Relaxed structures: amorphous Si56K30Na14 oxide

A learned potential made each cell by melting and quenching, and DFT then relaxed it at 0 K.

A cell of the glass, with its volume free (K12Na6O55Si23), relaxed in r2SCAN+rVV10:
96
Lattice="11.3196 0 0 0 11.3196 0 0 0 11.3196" pbc="T T T"
O 0.57 5.782 0.243
Na 1.357 9.095 0.31
K 9.272 10.855 0.3
O 3.132 0.994 0.527
O 2.314 3.576 0.455
K 7.601 5.588 0.549
O 4.643 3.199 0.665
O 3.946 5.793 0.688
O 6.384 10.176 0.841
O 5.728 7.585 1.075
Si 9.834 7.888 1.202
Na 4.116 10.244 1.244
Si 3.244 2.429 1.274
O 8.253 8.282 1.3
O 10.396 3.819 1.353
Na 8.649 2.456 1.529
O 3.154 8.18 1.507
Si 11.086 5.227 1.567
Si 4.264 7.077 1.649
Si 6.738 8.818 1.555
O 10.804 8.996 1.752
O 9.934 6.392 1.889
O 3.018 2.415 2.821
O 0.872 5.336 2.766
O 8.981 0.567 2.859
O 7.21 5.96 3.075
O 4.493 6.421 3.164
O 6.556 8.901 3.199
K 0.187 2.212 3.271
K 1.599 9.138 3.356
O 4.189 10.245 3.606
O 7.429 2.445 3.771
Na 3.11 4.432 3.805
Si 5.897 5.926 3.907
Si 7.946 0.876 4.006
Si 5.684 10.008 4.044
O 6.565 0.043 4.104
Na 9.006 6.751 4.071
Na 3.188 0.801 4.273
Si 0.467 5.819 4.311
K 10.027 9.753 4.298
O 5.579 4.36 4.387
O 10.374 4.854 4.459
O 11.277 7.322 4.502
O 1.013 0.071 4.553
Si 6.775 3.393 4.909
O 1.679 5.38 5.227
O 5.871 6.755 5.341
O 8.614 0.686 5.524
K 3.225 7.508 5.476
O 8.009 4.232 5.565
O 5.716 9.357 5.584
Si 9.633 4.193 5.704
O 10.21 2.689 5.879
O 6.166 2.407 6.052
Si 6.463 8.024 6.128
Si 1.106 11.216 6.129
O 8.113 8.012 6.223
Si 9.691 1.299 6.569
O 2.148 1.115 6.686
O 1.595 9.81 6.703
O 10.931 0.294 6.803
O 9.941 5.1 6.998
K 0.781 7.064 7.194
Si 5.589 2.731 7.527
O 5.022 4.235 7.51
O 3.241 6.255 7.735
K 4.071 10.214 7.668
O 2.513 3.56 7.782
O 6.296 8.058 7.774
O 4.385 1.675 7.865
Si 2.753 1.963 7.918
O 9.09 1.67 8.026
Si 7.996 8.082 7.964
Si 3.588 4.788 8.121
Si 9.4 5.364 8.492
O 8.346 6.574 8.531
O 8.692 9.279 8.649
O 6.687 2.477 8.675
K 11.155 9.92 8.881
Si 8.248 2.474 9.179
O 8.743 4.046 9.151
O 10.774 5.701 9.258
O 2.228 1.452 9.352
O 3.844 4.609 9.748
O 1.133 7.735 9.784
K 3.765 7.725 9.857
O 3.246 10.382 10.179
K 0.072 2.923 10.394
Si 0.056 6.756 10.367
Si 2.285 0.282 10.557
O 8.38 1.883 10.63
K 5.768 0.831 10.677
O 10.063 7.579 10.922
O 0.786 11.305 10.988
Si 3.678 4.387 11.31

A cell of the glass, with its volume free (K13Na5O57Si24), relaxed in r2SCAN+rVV10:
99
Lattice="11.7609 0 0 0 11.7609 0 0 0 11.7609" pbc="T T T"
Si 7.418 0.801 0.092
Si 10.296 1.979 0.129
O 9.586 8.3 0.175
O 2.017 6.817 0.263
O 11.449 0.882 0.396
Si 1.528 5.266 0.423
O 4.664 7.092 0.434
Si 3.298 10.606 0.421
O 8.866 1.35 0.554
O 7.35 6.887 0.667
O 4.248 1.587 0.762
Si 1.254 1.026 0.878
O 5.828 4.741 0.866
Si 3.227 7.722 0.912
O 1.953 11.283 1.036
O 10.532 3.27 1.096
Si 5.898 6.281 1.149
Si 11.05 4.845 1.204
O 6.583 0.775 1.476
O 4.528 10.828 1.475
Na 3.91 3.661 1.708
K 0.23 8.28 1.825
Si 5.007 0.611 1.893
O 0.828 4.979 1.944
O 9.974 5.728 1.896
O 1.479 1.87 2.162
K 7.962 3.717 2.172
O 2.959 7.966 2.449
O 5.864 6.824 2.712
K 8.58 7.488 3.027
O 4.677 0.93 3.381
O 4.655 4.599 3.644
K 11.698 2.84 3.828
K 4.828 9.187 3.757
Si 5.61 5.797 3.976
K 2.186 0.575 4.304
O 7.162 5.381 4.321
K 2.399 5.713 4.318
Na 4.625 2.672 4.708
O 9.026 3.565 4.801
O 2.314 3.133 5.123
O 4.993 6.759 5.16
O 9.113 7.918 5.426
Si 7.909 4.457 5.462
Na 9.459 1.601 5.816
O 11.71 0.85 5.911
O 6.64 3.628 6.162
K 11.117 4.538 6.397
O 8.02 0.066 6.47
O 8.421 5.529 6.608
Si 8.38 7.215 6.625
Si 2.497 3.344 6.696
Si 5.269 7.061 6.778
O 6.802 7.618 6.827
K 10.12 10.061 6.846
O 4.188 3.171 7.007
Si 0.762 0.765 7.296
Si 5.544 3.983 7.309
O 2.012 4.748 7.288
O 4.148 7.975 7.388
O 1.767 2.093 7.515
O 5.323 5.564 7.514
O 9.745 2.835 7.746
O 1.566 11.19 7.671
Si 7.578 0.132 7.958
O 9.155 7.603 8.022
K 4.116 10.456 8.207
O 6.152 0.918 8.346
K 1.74 7.083 8.418
O 11.401 0.9 8.59
O 10.857 5.569 8.595
O 7.284 10.414 8.643
Si 10.019 1.735 8.829
O 6.188 3.511 8.776
Na 8.657 4.418 8.826
O 8.717 0.751 8.991
Si 10.072 6.805 9.119
Si 5.882 2.055 9.455
K 0.807 3.656 9.478
O 11.05 7.951 9.753
O 4.303 2.104 9.887
Na 0.86 11.244 9.949
O 9.554 10.067 10.011
Si 7.928 10.049 10.074
K 4.524 5.212 10.221
O 10.216 2.429 10.339
O 8.924 6.361 10.281
O 7.421 8.565 10.478
O 6.763 1.865 10.798
Si 10.597 9.096 10.844
O 3.672 11.461 10.811
Si 3.544 1.332 11.078
O 1.946 1.569 11.193
O 7.423 11.081 11.231
Si 8.31 7.474 11.302
O 11.759 5.204 11.5
O 0.064 9.787 11.485
O 2.619 4.281 11.655
O 3.136 9.086 11.753

A cell of the glass, with its volume free (K13Na7O58Si24), relaxed in r2SCAN+rVV10:
102
Lattice="11.4233 0 0 0 11.4233 0 0 0 11.4233" pbc="T T T"
O 9.985 4.85 0.183
Si 0.198 4.539 0.314
O 0.971 5.909 0.42
O 10.706 0.605 0.476
Si 7.105 1.966 0.61
O 5.862 9.07 0.697
O 11.364 9.39 0.839
K 4.105 10.931 1.037
O 8.004 0.703 1.161
O 8.415 7.332 1.366
Na 10.566 6.893 1.478
Si 9.566 0.881 1.58
Na 4.403 7.361 1.606
O 2.51 8.87 1.626
O 0.477 3.676 1.727
O 6.178 2.602 1.756
O 4.404 4.711 1.8
O 7.16 4.937 1.883
Si 1.027 9.173 2.047
K 3.062 2.438 2.207
O 9.659 2.391 2.227
Si 5.788 4.145 2.286
Si 7.925 6.274 2.42
K 7.594 9.549 2.721
O 9.888 11.311 2.833
Si 11.031 2.953 2.887
O 0.433 7.915 2.96
O 0.981 10.496 3.04
K 2.305 5.841 3.05
O 9.297 5.731 3.172
O 0.41 1.618 3.445
O 6.922 6.938 3.52
Si 11.299 0.068 3.649
O 3.694 0.377 3.74
O 4.301 7.546 3.778
O 5.79 3.903 3.924
Na 2.98 9.311 4.109
O 10.818 3.894 4.17
Si 5.649 7.196 4.5
Si 9.904 5.239 4.606
Si 0.031 7.908 4.569
O 10.055 8.783 4.602
Na 7.616 2.906 4.896
O 6.102 0.513 4.979
O 3.295 4.406 4.981
O 11.064 6.358 4.982
Si 4.456 0.347 5.109
Si 4.862 4.458 5.181
O 8.389 10.629 5.232
O 10.989 11.201 5.212
O 6.238 8.483 5.371
O 5.511 5.934 5.547
O 1.191 8.466 5.476
O 8.839 4.88 5.701
Si 9.849 10.019 5.666
O 4.244 10.248 5.819
K 1.292 2.695 5.98
Si 7.294 0.109 6.052
O 3.88 1.323 6.306
O 5.371 3.473 6.414
Si 5.456 9.382 6.47
O 7.948 1.365 6.723
Na 2.349 5.275 6.969
O 6.543 10.444 7.076
O 10.058 9.614 7.167
Si 4.314 2.566 7.315
K 7.806 7.239 7.331
K 1.436 10.498 7.269
O 4.935 8.36 7.561
K 7.636 3.695 7.668
K 0.181 7.35 7.718
O 3.082 3.346 7.888
O 0.344 4.879 8.126
O 0.267 2.143 8.28
K 9.823 0.544 8.427
O 2.86 6.903 8.405
O 5.213 1.959 8.57
Si 4.352 7.332 8.672
O 5.422 6.028 8.813
Si 11.35 3.564 8.897
O 9.696 3.595 9.305
K 7.217 10.75 9.643
O 7.071 8.218 9.76
Na 1.67 1.467 9.941
O 7.767 5.197 10
K 2.898 4.777 10.138
O 4.441 8.167 10.087
Si 4.984 2.336 10.156
Si 6.133 5.406 10.169
O 0.921 10.749 10.164
O 5.526 3.906 10.352
O 9.671 10.169 10.388
O 0.576 3.558 10.493
Si 8.906 4.17 10.593
K 1.864 8.178 10.584
O 6.142 1.374 10.877
O 3.602 2.069 10.855
Si 5.938 8.105 10.87
Na 8.905 8.216 10.894
Si 11.042 10.569 11.065
O 8.166 2.947 11.326
O 5.826 6.465 11.345

A cell of the glass, with its volume free (K14Na6O58Si24), relaxed in r2SCAN+rVV10:
102
Lattice="11.8051 0 0 0 11.8051 0 0 0 11.8051" pbc="T T T"
O 0.164 6.983 0.005
Si 10.327 7.145 0.012
O 0.109 2.069 0.088
O 1.276 4.555 0.333
K 4.49 5.881 0.327
O 7.487 8.56 0.334
K 2.895 9.091 0.568
Na 7.763 6.366 0.659
Si 1.046 6.021 1.029
Si 5.698 11.578 0.996
Si 5.699 2.866 1.059
O 5.115 1.321 1.241
Si 8.885 2.593 1.167
O 7.317 2.649 1.251
O 9.422 1.058 1.411
O 2.376 6.7 1.495
O 9.918 7.236 1.624
O 4.698 10.55 1.629
O 7.168 11.486 1.744
O 6.362 6.173 2.229
Si 8.647 11.704 2.246
O 9.506 3.532 2.328
O 0.061 5.676 2.339
O 9.627 10.36 2.342
O 5.224 3.75 2.367
K 6.584 8.807 2.722
K 0.044 1.821 2.844
Si 10.649 6.585 2.918
Na 3.609 0.05 3.109
O 1.436 11.302 3.065
Si 5.978 5.026 3.244
Si 8.945 4.2 3.723
K 2.575 5.254 3.694
O 9.532 5.725 3.744
O 7.351 4.215 3.833
O 8.793 0.154 3.869
O 11.177 7.671 3.989
Si 9.672 10.544 4.019
O 1.907 2.766 4.273
Si 0.971 10.717 4.44
O 5.039 5.376 4.479
O 11.122 10.799 4.646
O 1.375 9.153 4.736
O 8.832 9.37 4.757
K 4.775 2.79 4.885
O 9.61 3.36 4.927
O 4.133 0.345 5.311
Si 0.339 8.024 5.302
O 6.233 9.84 5.311
O 1.284 6.716 5.624
K 4.352 7.957 5.565
Si 1.529 2.889 5.789
Na 9.38 7.266 5.827
O 1.499 11.506 5.802
Si 7.692 9.867 5.918
O 11.759 2.569 6.229
O 11.076 5.107 6.207
Si 2.908 0.38 6.287
Si 10.436 3.582 6.33
O 1.851 4.377 6.407
O 11.246 8.351 6.557
O 8.276 11.167 6.635
O 2.502 1.926 6.725
Si 0.774 5.589 6.721
Na 5.8 11.554 6.809
O 7.727 8.575 7.028
K 10.778 10.662 7.491
O 9.559 3.398 7.63
O 3.314 11.508 7.754
Na 8.853 1.205 7.917
O 2.948 8.786 7.897
O 0.758 5.89 8.257
O 5.477 8.018 8.396
Si 6.93 8.774 8.439
K 0.9 1.35 8.645
Si 2.697 10.273 8.657
O 6.522 10.314 8.804
K 3.032 4.864 8.979
Na 10.514 5.182 9.093
Si 4.023 8.315 9.133
K 0.407 8.096 9.214
O 1.245 10.585 9.193
O 7.109 1.016 9.294
O 7.948 8.218 9.556
K 7.508 3.576 9.738
O 10.385 1.083 9.799
O 3.829 9.85 9.817
Si 7.057 11.389 9.961
K 4.381 1.422 10.123
O 11.59 3.544 10.079
O 3.571 7.148 10.067
O 2.326 2.791 10.407
O 8.407 10.625 10.561
Si 10.691 2.305 10.729
Si 8.391 9.003 10.949
O 9.542 6.019 11.046
Si 1.054 3.286 11.167
O 10.021 8.642 11.158
O 5.985 11.427 11.205
O 5.427 3.515 11.449
O 9.406 2.978 11.495
K 11.175 11.036 11.613

A cell of the glass, with its volume free (K12Na6O57Si24), relaxed in r2SCAN+rVV10:
99
Lattice="11.9603 0 0 0 11.9603 0 0 0 11.9603" pbc="T T T"
O 10.764 7.372 0.081
O 5.495 8.748 0.073
O 3.451 7.019 0.301
O 10.772 4.823 0.646
K 0.904 8.768 0.615
O 7.672 9.99 0.647
K 9.857 2.128 0.929
K 2.116 1.581 1.072
O 8.353 7.228 1.108
Si 9.889 7.63 1.443
Si 10.422 10.715 1.473
Na 4.377 10.456 1.591
O 6.43 0.012 1.938
O 1.943 5.536 1.884
Si 3.302 6.453 1.86
Na 6.165 7.217 1.932
O 10.203 9.148 1.91
O 9.169 11.654 1.881
Si 7.647 10.976 1.995
O 11.773 11.267 2.141
Si 10.482 4.937 2.284
O 4.589 5.801 2.461
O 2.469 11.244 2.485
K 6.687 4.273 2.61
O 10.373 6.585 2.578
O 9.253 4.062 2.713
O 2.852 7.831 2.701
O 11.821 4.456 3.085
O 5.485 9.075 3.055
Si 1.085 10.914 3.159
Si 1.292 5.187 3.377
O 0.806 9.288 3.416
O 7.865 10.091 3.357
Si 1.768 8.058 3.887
O 0.906 6.69 4.003
Si 6.741 9.075 3.998
O 7.454 7.621 4.242
K 4.785 11.51 4.205
O 2.264 4.392 4.311
O 0.802 11.688 4.551
K 10.398 8.201 4.802
O 6.874 5.132 5.12
K 4.312 5.937 5.126
O 2.396 8.428 5.338
Na 2.763 2.603 5.365
K 9.554 4.092 5.54
O 6.407 9.704 5.497
Si 7.494 6.524 5.552
O 3.142 0.392 5.81
Si 1.641 11.88 5.971
O 8.942 6.552 6.209
O 6.385 7.3 6.611
O 0.788 1.1 6.72
Si 1.492 8.842 6.703
O 0.125 8.079 6.802
O 1.44 10.466 6.769
Si 6.316 8.884 6.889
O 2.605 3.062 7.5
Na 10.57 1.277 7.596
O 4.958 9.309 7.64
Si 1.247 2.307 7.821
O 7.567 9.377 7.819
O 11.869 3.163 7.919
K 1.152 5.541 7.941
O 2.5 8.375 7.935
O 7.734 0.052 8.404
K 10.005 7.563 8.395
K 4.287 1.137 8.469
O 8.968 2.435 8.747
Si 3.744 9.075 8.667
Si 7.777 10.496 8.955
O 1.529 1.361 9.188
O 3.402 10.521 9.329
Si 8 1.387 9.438
K 6.898 4.417 9.406
O 11.232 11.927 9.535
O 9.264 10.202 9.58
Na 10.881 3.373 9.822
O 4.19 8.016 9.844
O 6.61 1.896 9.999
O 11.569 5.619 10.092
O 6.674 10.325 10.168
Si 0.568 0.698 10.311
Si 9.999 11.386 10.442
O 8.872 0.581 10.697
O 7.652 7.992 10.747
O 9.058 5.801 10.865
Si 3.007 10.989 10.866
O 1.431 11.393 10.943
Si 10.662 5.862 11.33
O 11.958 1.701 11.389
Si 4.063 8.243 11.438
Si 6.902 9.273 11.394
O 3.954 0.096 11.514
Si 7.824 6.581 11.611
Na 6.033 0.69 11.749
O 3.09 9.533 11.681
O 6.542 5.729 11.83
O 10.576 10.746 11.816
